Relaxed surfaces of Cs5La12Ge10Ga18 (Pmm2)

Miller indices refer to the conventional cell with roughly a = 4.3 Å, b = 42.2 Å, c = 7.4 Å. A slab's termination, or an adsorbate's site, needn't be the most stable one. Unless it was free, the lattice is the bulk crystal's, which may come from another functional.

A (010) slab (10 Cs, 36 Ga, 20 Ge and 24 La atoms, net moment 0.3 μB), relaxed in r2SCAN+rVV10 with the first 88 atoms held:
90
Lattice="7.3479 0 0 0 8.5112 0 0 0 58.6911" pbc="T T F"
Cs 0.012 0 13.093
Cs 3.644 2.128 13.105
Cs 0.012 4.256 13.093
Cs 3.644 6.383 13.105
Ge 2.441 0 15.73
Ge 6.127 2.128 15.722
Ge 2.441 4.256 15.73
Ge 6.127 6.383 15.722
Ga 4.892 0 16.229
Ga 4.892 4.256 16.229
Ga 1.229 2.128 16.301
Ga 1.229 6.383 16.301
La 7.32 0 18.189
La 3.702 2.128 18.195
La 7.32 4.256 18.189
La 3.702 6.383 18.195
Ga 1.246 2.128 20.3
Ga 1.246 6.383 20.3
Ge 4.881 0 20.355
Ge 4.881 4.256 20.355
Ga 2.416 0 20.566
Ga 6.156 2.128 20.588
Ga 2.416 4.256 20.566
Ga 6.156 6.383 20.588
La 7.344 0 22.672
La 3.675 2.128 22.672
La 7.344 4.256 22.672
La 3.675 6.383 22.672
Ga 4.927 0 24.808
Ga 1.194 2.128 24.752
Ga 4.927 4.256 24.808
Ga 1.194 6.383 24.752
Ge 2.463 0 25.005
Ga 6.104 2.128 25.014
Ge 2.463 4.256 25.005
Ga 6.104 6.383 25.014
La 0.009 0 27.135
La 3.661 2.128 27.129
La 0.009 4.256 27.135
La 3.661 6.383 27.129
Ga 2.451 0 29.346
Ge 4.897 0 29.346
Ge 1.226 2.128 29.346
Ga 6.116 2.128 29.346
Ga 2.451 4.256 29.346
Ge 4.897 4.256 29.346
Ge 1.226 6.383 29.346
Ga 6.116 6.383 29.346
La 0.009 0 31.556
La 3.661 2.128 31.562
La 0.009 4.256 31.556
La 3.661 6.383 31.562
Ge 2.463 0 33.686
Ga 6.104 2.128 33.678
Ge 2.463 4.256 33.686
Ga 6.104 6.383 33.678
Ga 4.927 0 33.883
Ga 1.194 2.128 33.939
Ga 4.927 4.256 33.883
Ga 1.194 6.383 33.939
La 7.344 0 36.019
La 3.675 2.128 36.019
La 7.344 4.256 36.019
La 3.675 6.383 36.019
Ga 2.416 0 38.126
Ga 6.156 2.128 38.104
Ga 2.416 4.256 38.126
Ga 6.156 6.383 38.104
Ge 4.881 0 38.336
Ge 4.881 4.256 38.336
Ga 1.246 2.128 38.391
Ga 1.246 6.383 38.391
La 7.32 0 40.503
La 3.702 2.128 40.496
La 7.32 4.256 40.503
La 3.702 6.383 40.496
Ga 1.229 2.128 42.39
Ga 1.229 6.383 42.39
Ga 4.892 0 42.462
Ga 4.892 4.256 42.462
Ge 2.441 0 42.962
Ge 6.127 2.128 42.969
Ge 2.441 4.256 42.962
Ge 6.127 6.383 42.969
Cs 0.012 0 45.598
Cs 3.644 2.128 45.586
Cs 0.012 4.256 45.598
Cs 3.644 6.383 45.586
Cs 6.308 2.128 8.432
Cs 6.308 6.383 50.259

A (111) slab (15 Cs, 54 Ga, 30 Ge and 36 La atoms, net moment 0.7 μB), relaxed in r2SCAN+rVV10 with the first 84 atoms held:
135
Lattice="8.4913 0 0 2.1328 42.4711 0 0 0 32.2341" pbc="T T F"
Ga 4.223 33.619 12.502
Ga 8.526 33.638 12.537
La 4.247 6.649 12.637
La 8.488 6.649 12.634
Ge 4.264 38.04 12.911
Ga 8.481 38.05 12.895
Ga 4.254 42.365 13.281
Ga 8.492 42.365 13.276
Ga 6.366 29.192 13.362
Ga 2.13 29.262 13.374
Cs 4.22 16.18 13.45
Cs 8.502 16.191 13.472
Ga 6.348 4.21 13.646
Ge 2.132 4.217 13.663
Ga 2.144 33.246 13.729
Ge 6.357 33.302 13.715
Ga 2.09 8.642 14.025
Ga 6.393 8.617 14.056
Ga 2.1 37.683 14.089
Ga 6.396 37.737 14.124
Cs 4.22 25.974 14.303
Cs 8.502 25.96 14.323
Ge 2.112 13.459 14.456
Ge 6.368 13.466 14.463
Ge 2.127 42.258 14.504
Ge 6.37 42.258 14.502
La 8.467 31.038 14.744
Cs 5.774 20.999 14.773
La 4.27 31.042 14.773
Ga 4.264 4.306 14.91
Ga 8.458 4.364 14.886
La 4.247 35.503 15.148
La 8.488 35.503 15.145
Ge 4.224 8.745 15.274
Ga 8.503 8.797 15.298
La 4.235 39.944 15.527
La 8.499 39.949 15.539
Ga 8.489 12.782 15.636
Ga 4.233 12.854 15.637
Ge 2.112 28.481 15.764
Ge 6.368 28.473 15.769
La 2.102 1.889 15.912
La 6.367 1.882 15.922
Ga 2.09 33.3 16.171
Ga 6.393 33.319 16.206
La 2.114 6.329 16.305
La 6.355 6.33 16.303
Ge 2.132 37.721 16.579
Ga 6.348 37.731 16.563
La 2.137 10.788 16.707
La 6.334 10.797 16.679
Ga 2.121 42.045 16.95
Ga 6.359 42.046 16.945
Ga 4.233 28.872 17.031
Ga 8.489 28.943 17.043
Cs 2.087 15.861 17.119
Cs 6.369 15.871 17.141
Ga 4.215 3.891 17.314
Ge 8.49 3.898 17.332
Ga 8.503 32.927 17.398
Ge 4.224 32.983 17.383
Ga 4.261 8.298 17.724
Ga 8.449 8.323 17.693
Ga 4.264 37.417 17.792
Ga 8.458 37.364 17.758
Cs 6.369 25.641 17.991
Cs 2.087 25.655 17.971
Ge 4.235 13.146 18.132
Ge 8.47 13.139 18.125
Ge 4.237 41.939 18.171
Ge 8.486 41.939 18.172
Cs 3.641 20.68 18.442
La 2.137 30.723 18.442
La 6.334 30.719 18.413
Ga 2.131 3.987 18.579
Ga 6.326 4.045 18.555
La 2.114 35.184 18.817
La 6.355 35.184 18.814
Ge 2.091 8.425 18.943
Ga 6.37 8.478 18.966
Ga 2.1 12.535 19.305
Ga 6.356 12.463 19.305
Ge 4.235 28.154 19.438
Ge 8.47 28.162 19.432
La 4.282 40.5 8.408
La 8.463 40.49 8.407
La 2.151 2.534 8.789
La 6.331 2.541 8.791
Ga 2.123 38.5 9.122
Ge 6.371 38.454 9.237
Ga 4.239 0.21 9.367
Ga 8.484 0.217 9.351
Ga 8.485 4.366 9.842
Ge 4.239 4.392 9.956
Cs 2.118 31.285 10.26
Cs 6.38 31.327 10.286
Ga 4.213 38.028 10.391
Ga 8.527 38.091 10.429
Ge 2.116 0.102 10.795
Ge 6.36 0.102 10.793
Ga 6.395 4.578 11.195
Ga 2.085 4.671 11.167
La 2.14 35.781 11.573
La 6.36 35.817 11.599
La 2.136 40.29 11.868
La 6.36 40.281 11.858
Ge 4.251 29.147 12.107
Ge 8.493 29.123 12.118
La 4.227 2.182 12.237
La 8.496 2.169 12.246
Cs 1.553 21.197 12.223
La 4.206 5.882 19.914
La 8.5 5.922 19.889
Ga 8.453 32.947 19.919
Ga 4.262 33.048 19.981
La 4.206 10.405 20.294
La 8.501 10.394 20.316
Ga 2.105 28.484 20.781
Ga 6.357 28.576 20.796
Ge 2.114 32.358 21.077
Ga 6.357 32.316 21.169
Cs 8.474 15.23 21.288
Ga 2.138 7.816 21.422
Ga 6.324 7.902 21.381
Cs 4.236 15.186 21.405
Ge 2.103 12.312 21.834
Ge 6.359 12.306 21.838
La 4.196 30.341 21.932
La 8.515 30.354 21.926
Ge 8.475 8.201 22.597
Ga 4.234 8.239 22.715
Ga 4.235 11.831 23.172
Ga 8.472 11.956 23.184
La 2.064 9.908 23.912
La 6.398 9.892 23.911

A (120) slab (15 Cs, 54 Ga, 30 Ge and 36 La atoms, net moment 0.9 μB), relaxed in r2SCAN+rVV10 with the first 88 atoms held:
135
Lattice="7.3479 0 0 0 43.1587 0 0 0 33.2178" pbc="T T F"
Ga 1.194 38.236 12.575
Ga 6.104 38.492 12.627
La 7.344 6.543 12.711
Ge 2.441 28.971 12.882
Ga 4.892 29.461 12.981
La 3.661 40.566 13.044
Ga 2.416 8.608 13.127
Ge 4.881 8.814 13.168
La 7.32 31.382 13.367
Cs 5.44 21.16 13.481
Ge 1.226 42.739 13.481
Ga 6.116 42.739 13.481
La 7.32 10.938 13.595
Ge 4.881 33.505 13.794
Ga 2.416 33.712 13.836
La 3.661 1.753 13.918
Ga 4.892 12.859 13.982
Ge 2.441 13.349 14.08
Ga 6.104 3.827 14.335
La 7.344 35.777 14.251
Ga 1.194 4.084 14.387
Cs 3.644 25.979 14.45
Cs 0.012 15.933 14.6
Ga 4.927 37.871 14.672
Ge 2.463 38.064 14.711
La 3.675 6.123 14.797
Ge 6.127 28.544 14.966
Ga 1.229 29.111 15.081
La 0.009 40.152 15.131
Ga 6.156 8.166 15.208
Ga 1.246 8.448 15.265
La 3.702 30.968 15.454
Ga 2.451 42.319 15.567
Ge 4.897 42.319 15.567
La 3.702 10.512 15.68
Ga 1.246 33.032 15.869
Ga 6.156 33.314 15.926
La 0.009 1.328 16.003
Ga 1.229 12.369 16.054
Ge 6.127 12.937 16.168
La 3.675 35.357 16.337
Ge 2.463 3.416 16.423
Ga 4.927 3.609 16.462
Cs 0.012 25.547 16.534
Cs 3.644 15.502 16.684
Ga 1.194 37.397 16.747
Ga 6.104 37.653 16.799
La 7.344 5.704 16.883
Ge 2.441 28.132 17.054
Ga 4.892 28.622 17.153
La 3.661 39.727 17.216
Ga 2.416 7.768 17.299
Ge 4.881 7.975 17.34
La 7.32 30.542 17.539
Cs 5.44 20.32 17.653
Ge 1.226 41.9 17.653
Ga 6.116 41.9 17.653
La 7.32 10.099 17.767
Ge 4.881 32.666 17.966
Ga 2.416 32.873 18.008
La 3.661 0.914 18.09
Ga 4.892 12.019 18.154
Ge 2.441 12.509 18.252
La 7.344 34.937 18.423
Ga 6.104 2.988 18.507
Ga 1.194 3.244 18.559
Cs 3.644 25.139 18.622
Cs 0.012 15.094 18.772
Ga 4.927 37.032 18.844
Ge 2.463 37.225 18.883
La 3.675 5.284 18.969
Ge 6.127 27.704 19.138
Ga 1.229 28.272 19.253
La 0.009 39.313 19.303
Ga 6.156 7.327 19.38
Ga 1.246 7.609 19.437
La 3.702 30.129 19.626
Ga 2.451 41.48 19.739
Ge 4.897 41.48 19.739
La 3.702 9.673 19.852
Ga 1.246 32.193 20.041
Ga 6.156 32.475 20.098
La 0.009 0.489 20.175
Ga 1.229 11.53 20.226
Ge 6.127 12.097 20.34
La 3.675 34.518 20.509
Ge 2.463 2.577 20.595
Ga 4.927 2.77 20.634
Cs 0.02 28.729 6.872
Ga 4.814 30.769 8.523
Ge 2.385 30.614 8.72
La 7.336 32.439 9.19
Cs 1.787 22.287 9.518
Ga 2.448 34.554 9.47
Ge 4.955 34.468 9.609
Cs 3.738 27.275 9.701
La 0 36.666 10.057
Ga 4.912 38.824 10.392
Ge 2.389 38.886 10.515
Ge 6.086 29.867 10.75
Ga 1.257 29.918 10.834
La 7.34 40.972 10.967
Ga 2.436 0.015 11.21
Ge 4.975 0.031 11.366
La 3.691 31.906 11.355
Ga 1.264 34.052 11.681
Ga 6.139 34.117 11.745
La 0.004 2.2 11.846
Cs 7.229 26.567 12.047
Ga 4.916 4.366 12.142
Ge 2.39 4.341 12.249
La 3.675 36.226 12.169
La 0.025 4.85 21.002
Ga 1.245 36.594 21.06
Ga 6.066 36.815 21.077
Cs 3.558 14.445 21.155
La 3.587 38.872 21.375
Ga 2.385 6.916 21.513
Ge 4.898 7.03 21.505
La 7.277 9.17 21.808
Ge 1.287 41.167 21.873
Ga 6.092 40.865 21.981
La 3.664 0.113 22.24
Ge 2.419 11.097 22.531
Ga 4.913 11.19 22.466
Ga 1.219 2.109 22.814
Ga 6.06 2.528 22.897
La 3.519 4.391 23.132
Cs 0.129 13.619 23.56
Ga 6.101 6.109 23.678
Ga 1.213 6.837 23.806
La 3.801 8.494 24.017
Ge 6.073 10.485 24.564
Ga 1.082 9.685 24.658
Cs 3.373 11.965 26.326
